Relaxed surfaces of Mo2CH (R-3m)

Miller indices refer to the conventional cell with roughly a = 3.0 Å, c = 14.4 Å. A slab's termination, or an adsorbate's site, needn't be the most stable one. Unless it was free, the lattice is the bulk crystal's, which may come from another functional.

A (10-14) slab (7 C, 7 H and 14 Mo atoms), relaxed in r2SCAN:
28
Lattice="2.9799 0 0 0 6.0074 0 0 0 27.3272" pbc="T T F"
H 1.49 4.519 7.049
C 1.49 1.515 7.208
Mo 0 0.041 7.428
Mo 0 3.019 7.424
H 0 0.025 9.386
Mo 1.49 1.477 9.437
C 0 3.029 9.4
Mo 1.49 4.624 9.412
Mo 0 0.05 11.544
H 1.49 1.515 11.528
C 1.49 4.517 11.528
Mo 0 2.986 11.562
Mo 1.49 1.547 13.63
C 0 0 13.664
H 0 3.004 13.664
Mo 1.49 4.461 13.698
C 1.49 1.49 15.799
Mo 0 3.021 15.765
H 1.49 4.492 15.799
Mo 0 5.958 15.783
Mo 1.49 1.383 17.916
C 0 2.979 17.927
Mo 1.49 4.531 17.891
H 0 5.983 17.941
Mo 0 2.988 19.903
Mo 0 5.966 19.899
C 1.49 4.493 20.119
H 1.49 1.489 20.278

A (10-11) slab (12 C, 12 H and 24 Mo atoms), relaxed in r2SCAN:
48
Lattice="5.2162 0 0 1.7024 5.7115 0 0 0 29.8331" pbc="T T F"
H 3.713 3.562 7.414
Mo 4.351 1.832 8.144
Mo 5.193 4.652 8.146
C 0.89 2.842 8.425
C 1.73 5.706 8.419
Mo 2.595 3.894 9.145
Mo 1.717 1.038 9.154
H 3.395 2.089 9.783
H 4.255 4.962 9.792
Mo 4.318 0.268 10.479
Mo 5.167 3.125 10.489
C 0.875 1.295 11.063
C 1.715 4.155 11.075
Mo 2.622 2.33 11.72
Mo 3.472 5.184 11.729
H 3.483 0.517 12.348
H 4.34 3.372 12.356
Mo 5.162 1.569 13.039
Mo 6.011 4.431 13.037
C 1.705 2.599 13.65
C 2.556 5.459 13.652
Mo 2.632 0.771 14.262
Mo 3.48 3.625 14.266
H 4.311 1.827 14.911
H 5.161 4.678 14.922
Mo 5.138 0.022 15.571
Mo 5.993 2.88 15.567
C 1.7 1.046 16.181
C 2.551 3.906 16.183
Mo 3.461 2.075 16.796
Mo 4.31 4.936 16.794
H 4.286 0.277 17.485
H 5.133 3.134 17.477
Mo 0.784 1.321 18.104
Mo 1.634 4.175 18.113
C 2.541 2.351 18.758
C 3.381 5.21 18.77
Mo 4.306 3.38 19.344
Mo 3.452 0.526 19.354
H 5.217 1.543 20.042
H 6.077 4.416 20.05
Mo 1.661 2.611 20.688
Mo 2.539 5.467 20.68
C 2.526 0.799 21.414
C 3.366 3.664 21.408
Mo 4.279 1.853 21.687
Mo 5.121 4.673 21.689
H 5.759 2.943 22.42

A (10-17) slab (14 C, 14 H and 28 Mo atoms), relaxed in r2SCAN:
56
Lattice="2.9799 0 0 0 15.5574 0 0 0 26.0159" pbc="T T F"
H 0 3.997 6.962
Mo 1.49 3.076 7.823
Mo 0 10.856 7.877
C 0 1.619 8.061
C 1.49 9.417 8.054
H 1.49 6.555 8.455
H 0 14.318 8.501
Mo 1.49 0.286 8.65
Mo 0 8.057 8.648
Mo 0 5.36 9.316
Mo 1.49 13.118 9.306
C 1.49 3.761 9.671
C 0 11.541 9.7
Mo 0 2.241 10.19
Mo 1.49 10.032 10.202
H 1.49 0.881 10.556
H 0 8.669 10.586
Mo 1.49 7.295 10.952
Mo 0 15.06 10.951
C 0 5.766 11.321
C 1.49 13.543 11.331
Mo 1.49 4.288 11.744
Mo 0 12.073 11.767
H 0 2.901 12.213
H 1.49 10.68 12.233
Mo 1.49 1.473 12.577
Mo 0 9.257 12.59
C 0 0 13.008
C 1.49 7.779 13.008
Mo 0 6.3 13.426
Mo 1.49 14.085 13.439
H 1.49 4.878 13.783
H 0 12.657 13.803
Mo 0 3.484 14.249
Mo 1.49 11.269 14.272
C 1.49 2.015 14.685
C 0 9.791 14.695
Mo 0 0.497 15.065
Mo 1.49 8.262 15.064
H 0 6.889 15.43
H 1.49 14.677 15.46
Mo 1.49 5.526 15.814
Mo 0 13.316 15.826
C 0 4.017 16.315
C 1.49 11.797 16.345
Mo 1.49 2.44 16.71
Mo 0 10.197 16.7
Mo 0 7.501 17.368
Mo 1.49 15.271 17.366
H 0 1.239 17.515
H 1.49 9.002 17.561
C 1.49 6.14 17.962
C 0 13.938 17.954
Mo 0 4.701 18.139
Mo 1.49 12.481 18.193
H 0 11.56 19.054
